Relaxed point defects in PdAs2O6 (P-31m)

Each is one defect in a periodic cell, named by the atoms that it adds and removes. Nearby atoms may have rearranged, and its site needn't be the most stable one. Unless it was free, the lattice is the bulk crystal's, which may come from another functional.

One interstitial Li atom (As16LiO48Pd8, net moment 0.5 μB), relaxed in PBEsol with the lattice free:
73
Lattice="-0.0144 -0.0175 9.3725 -4.8513 -8.4121 -9.3494 9.7385 0.0216 -9.3874" pbc="T T T"
O 3.101 -8.377 -15.381
O 5.758 -6.79 -15.426
O 3.99 -6.825 -12.694
O 6.354 -5.747 -12.691
As 2.421 -7.009 -11.709
As 4.863 -5.602 -11.55
O 3.068 -8.405 -10.69
O 0.892 -6.86 -10.686
O 8.193 -2.631 -10.687
O 3.309 -5.762 -10.63
O 5.498 -4.17 -10.636
Pd 0.003 -8.406 -9.359
O 3.951 -6.854 -8.11
O 4.233 -4.161 -8.112
O 6.401 -2.631 -8.055
O 8.832 -1.53 -8.083
O -3.061 -8.399 -8.03
O 1.796 -8.405 -8.04
O -0.885 -6.85 -8.038
O 1.544 -5.746 -8.044
As 4.872 -5.588 -7.194
As -2.414 -6.998 -7.019
As 2.432 -7.001 -7.024
As 0.012 -5.592 -7.023
As 4.87 -2.769 -7.034
As 7.305 -1.377 -7.044
O -1.8 -8.395 -5.98
O 0.915 -6.835 -5.99
O -1.531 -5.735 -6.006
O 3.375 -5.732 -6.045
O 0.635 -4.183 -6.01
O 5.495 -4.219 -6.048
O 3.339 -2.635 -6.02
O 8.213 -2.613 -6.031
O 5.776 -1.536 -6.005
Pd -0.004 -8.415 -4.673
Li 4.868 -5.607 -4.686
Pd 2.391 -4.177 -4.683
O -0.923 -6.866 -3.364
O -0.639 -4.215 -3.352
O 1.51 -2.651 -3.357
O 6.383 -2.667 -3.364
O 3.947 -1.567 -3.379
O 8.807 -1.571 -3.367
O 6.657 0.002 -3.389
O 1.525 -5.767 -3.349
O 4.224 -4.249 -3.328
As 7.282 -1.403 -2.352
As -2.44 -7.032 -2.324
As -0.016 -5.621 -2.335
As -0.015 -2.812 -2.325
As 4.851 -2.798 -2.347
As 2.419 -1.408 -2.345
O -1.549 -5.773 -1.313
O 0.616 -4.218 -1.305
O 3.32 -2.658 -1.326
O 0.892 -1.562 -1.309
O 5.748 -1.546 -1.331
O 3.062 -0.002 -1.329
O -3.959 -6.887 -1.238
Pd -2.413 -4.195 0.009
Pd 2.394 -4.193 0.002
Pd -0.008 -0.028 -0.003
O -3.314 -5.771 1.269
O -0.633 -4.209 1.315
O 1.528 -2.641 1.309
O 3.961 -1.536 1.317
As -0.004 -2.798 2.33
As 2.426 -1.391 2.339
O 0.9 -1.557 3.357
Pd -2.408 -4.195 4.69
Pd -0.015 -0.052 4.687
O 1.758 -0.017 6.012
